Relaxed structures: Fm-3m Al(100) on P4/mmm NbRu(111)

9 cells of Al(100) on 4 of NbRu(111), with [01-1] along [11-2]; the film is strained by +1.8% and −4.7% in the plane and +1.8% along its normal. The learned potential PET-MAD placed the film on the substrate, for up to three pairs of terminations. DFT then relaxed up to 6 Å on each side of the interface, with the rest of the substrate held and the rest of the film rigid, and the same atoms of each slab alone.

The interface (Al54Nb28Ru28), relaxed in r2SCAN+rVV10:
110
Lattice="0 8.0419 0 -8.5946 0 0 0 0 38.4" pbc="T T F"
Nb -6.436 0.493 7.434
Nb -2.139 0.493 7.434
Nb -8.585 4.514 7.434
Nb -4.287 4.514 7.434
Ru -8.589 1.8 8.245
Ru -4.292 1.8 8.245
Ru -6.441 5.822 8.245
Ru -2.143 5.822 8.245
Nb -6.441 3.143 8.877
Nb -2.143 3.143 8.877
Nb -8.589 7.164 8.877
Nb -4.292 7.164 8.877
Ru -6.441 0.457 9.929
Ru -2.144 0.457 9.929
Ru -8.59 4.478 9.929
Ru -4.293 4.478 9.929
Nb -8.592 1.842 10.865
Nb -4.294 1.842 10.865
Nb -6.443 5.863 10.865
Nb -2.146 5.863 10.865
Ru -6.445 3.173 11.69
Ru -2.148 3.173 11.69
Ru -8.594 7.193 11.69
Ru -4.296 7.193 11.69
Nb -6.446 0.572 12.686
Nb -2.149 0.572 12.686
Nb -4.297 4.593 12.686
Nb 0 4.593 12.686
Ru -4.297 2.008 13.594
Ru 0 2.008 13.594
Ru -6.446 6.029 13.594
Ru -2.149 6.029 13.594
Nb -6.409 3.538 14.535
Nb -2.195 3.514 14.538
Nb -8.48 7.567 14.459
Nb -4.421 7.576 14.492
Ru -2.154 0.71 15.289
Ru -6.448 1.058 15.526
Ru -4.313 5.094 15.59
Ru -0.009 5.118 15.557
Nb -0.149 2.422 16.111
Nb -4.184 2.41 16.253
Nb -2.187 6.348 16.318
Nb -6.422 6.386 16.33
Ru -0.002 7.763 17.137
Ru -6.422 3.747 17.205
Ru -4.301 7.703 17.228
Ru -2.213 3.905 17.295
Nb -2.172 1.063 18.027
Nb -6.436 1.042 18.122
Nb -8.591 5.047 18.2
Nb -4.315 5.086 18.439
Ru -0.011 2.415 18.742
Ru -4.301 2.267 18.961
Ru -6.55 6.45 18.957
Ru -2.049 6.503 18.96
Al -0.031 0.007 19.732
Al -6.435 3.511 19.75
Al -2.178 3.482 19.797
Al -2.9 0.462 20.648
Al -5.695 0.417 20.71
Al -0.019 5.642 20.894
Al -8.588 2.701 21.134
Al -5.648 5.683 21.107
Al -2.965 5.704 21.086
Al -4.296 1.676 22.801
Al -7.119 4.223 22.841
Al -1.49 4.221 22.832
Al -7.079 1.535 22.923
Al -1.518 1.532 22.911
Al -4.299 4.275 22.949
Al -7.206 6.959 22.893
Al -1.414 6.955 22.898
Al -4.299 7.073 22.941
Al -5.715 0.258 24.923
Al -2.88 0.258 24.922
Al -0.003 0.263 24.889
Al -5.736 2.925 24.904
Al -2.859 2.923 24.902
Al -0.004 2.927 24.895
Al -5.731 5.613 24.899
Al -2.867 5.611 24.904
Al -0.005 5.588 24.869
Al -7.163 1.592 26.872
Al -4.298 1.592 26.872
Al -1.433 1.592 26.872
Al -7.163 4.272 26.872
Al -4.298 4.272 26.872
Al -1.433 4.272 26.872
Al -7.163 6.953 26.872
Al -4.298 6.953 26.872
Al -1.433 6.953 26.872
Al -5.732 0.249 28.911
Al -2.867 0.249 28.911
Al -0.002 0.249 28.911
Al -5.732 2.93 28.911
Al -2.867 2.93 28.911
Al -0.002 2.93 28.911
Al -5.732 5.611 28.911
Al -2.867 5.611 28.911
Al -0.002 5.611 28.911
Al -7.164 1.591 30.962
Al -4.299 1.591 30.962
Al -1.434 1.591 30.962
Al -7.164 4.271 30.962
Al -4.299 4.271 30.962
Al -1.434 4.271 30.962
Al -7.164 6.952 30.962
Al -4.299 6.952 30.962
Al -1.434 6.952 30.962

The strained slab of Fm-3m Al(100) alone (Al54), relaxed in r2SCAN+rVV10:
54
Lattice="0 8.0419 0 -8.5946 0 0 0 0 24" pbc="T T F"
Al -8.593 0.229 7.008
Al -5.728 0.229 7.008
Al -2.863 0.229 7.008
Al -8.593 2.91 7.008
Al -5.728 2.91 7.008
Al -2.863 2.91 7.008
Al -8.593 5.59 7.008
Al -5.728 5.59 7.008
Al -2.863 5.59 7.008
Al -7.16 1.569 9.059
Al -4.295 1.569 9.059
Al -1.431 1.569 9.059
Al -7.16 4.25 9.059
Al -4.295 4.25 9.059
Al -1.431 4.25 9.059
Al -7.16 6.931 9.059
Al -4.295 6.931 9.059
Al -1.431 6.931 9.059
Al -8.593 0.229 11.014
Al -5.728 0.229 11.014
Al -2.863 0.229 11.014
Al -8.593 2.91 11.014
Al -5.728 2.91 11.014
Al -2.863 2.91 11.014
Al -8.593 5.591 11.014
Al -5.728 5.591 11.014
Al -2.863 5.591 11.014
Al -7.161 1.57 13.017
Al -4.296 1.57 13.017
Al -1.431 1.57 13.017
Al -7.161 4.25 13.017
Al -4.296 4.25 13.017
Al -1.431 4.25 13.017
Al -7.161 6.931 13.017
Al -4.296 6.931 13.017
Al -1.431 6.931 13.017
Al -5.729 0.228 15.057
Al -2.864 0.228 15.057
Al 0 0.228 15.057
Al -5.729 2.908 15.057
Al -2.864 2.908 15.057
Al 0 2.908 15.057
Al -5.729 5.589 15.057
Al -2.864 5.589 15.057
Al 0 5.589 15.057
Al -7.162 1.569 17.108
Al -4.297 1.569 17.108
Al -1.432 1.569 17.108
Al -7.162 4.249 17.108
Al -4.297 4.249 17.108
Al -1.432 4.249 17.108
Al -7.162 6.93 17.108
Al -4.297 6.93 17.108
Al -1.432 6.93 17.108

The interface (Al54Nb28Ru28), relaxed in r2SCAN+rVV10:
110
Lattice="0 8.0419 0 -8.5946 0 0 0 0 38.4" pbc="T T F"
Ru -8.589 1.937 7.292
Ru -4.292 1.937 7.292
Ru -6.441 5.958 7.292
Ru -2.143 5.958 7.292
Nb -6.438 3.344 7.833
Nb -2.141 3.344 7.833
Nb -8.587 7.364 7.833
Nb -4.29 7.364 7.833
Ru -6.439 0.599 8.967
Ru -2.142 0.599 8.967
Ru -8.588 4.62 8.967
Ru -4.291 4.62 8.967
Nb -8.589 1.982 9.688
Nb -4.292 1.982 9.688
Nb -6.441 6.003 9.688
Nb -2.143 6.003 9.688
Ru -6.441 3.306 10.603
Ru -2.144 3.306 10.603
Ru -8.59 7.327 10.603
Ru -4.293 7.327 10.603
Nb -6.444 0.656 11.605
Nb -2.146 0.656 11.605
Nb -8.592 4.678 11.605
Nb -4.295 4.678 11.605
Ru -4.297 2.008 12.466
Ru 0 2.008 12.466
Ru -6.446 6.029 12.466
Ru -2.149 6.029 12.466
Nb -6.446 3.444 13.374
Nb -2.149 3.444 13.374
Nb -4.297 7.465 13.374
Nb 0 7.465 13.374
Ru -2.142 0.659 14.143
Ru -6.448 0.839 14.29
Ru -4.29 5.06 14.466
Ru -0.013 5.075 14.512
Nb -4.129 2.354 15.075
Nb -0.168 2.377 15.084
Nb -6.454 6.264 15.325
Nb -2.146 6.282 15.32
Ru -6.454 3.627 16.013
Ru -8.568 7.738 16.099
Ru -4.309 7.742 16.078
Ru -2.144 3.804 16.184
Nb -6.45 1.092 16.91
Nb -2.132 1.056 16.906
Nb -4.438 5.038 17.18
Nb -8.481 5.088 17.297
Ru -4.341 2.398 17.707
Ru -8.548 2.444 17.755
Ru -2.192 6.089 17.89
Ru -6.387 6.778 17.986
Nb -0.422 0.037 18.873
Nb -2.21 3.471 18.897
Nb -6.413 3.727 18.895
Nb -3.822 8.031 18.859
Al -6.443 0.786 19.699
Al -4.651 5.574 19.945
Al -7.698 5.889 20.046
Al -4.471 2.499 20.402
Al -8.454 2.616 20.398
Al -1.932 6.245 20.414
Al -2.146 1.159 20.718
Al -4.458 7.869 21.522
Al -2.247 3.794 21.58
Al -8.42 8.031 21.564
Al -6.392 4.142 21.726
Al -6.431 1.593 22.691
Al -0.246 5.17 22.777
Al -4.08 5.291 22.872
Al -6.494 6.734 22.902
Al -2.127 7.472 22.882
Al -0.698 2.11 23.048
Al -3.636 1.985 23.059
Al -5.127 3.451 24.874
Al -2.234 3.485 24.919
Al -7.908 0.735 24.965
Al -5.106 0.728 24.997
Al -7.918 3.458 24.951
Al -2.203 0.769 25.126
Al -7.97 6.119 25.118
Al -2.239 6.094 25.082
Al -5.11 6.108 25.162
Al -6.524 2.095 27.049
Al -3.659 2.095 27.049
Al -0.794 2.095 27.049
Al -6.524 4.776 27.049
Al -3.659 4.776 27.049
Al -0.794 4.776 27.049
Al -6.524 7.456 27.049
Al -3.659 7.456 27.049
Al -0.794 7.456 27.049
Al -7.957 0.753 29.088
Al -5.093 0.753 29.088
Al -2.228 0.753 29.088
Al -7.957 3.434 29.088
Al -5.093 3.434 29.088
Al -2.228 3.434 29.088
Al -7.957 6.114 29.088
Al -5.093 6.114 29.088
Al -2.228 6.114 29.088
Al -6.525 2.094 31.139
Al -3.66 2.094 31.139
Al -0.795 2.094 31.139
Al -6.525 4.775 31.139
Al -3.66 4.775 31.139
Al -0.795 4.775 31.139
Al -6.525 7.455 31.139
Al -3.66 7.455 31.139
Al -0.795 7.455 31.139
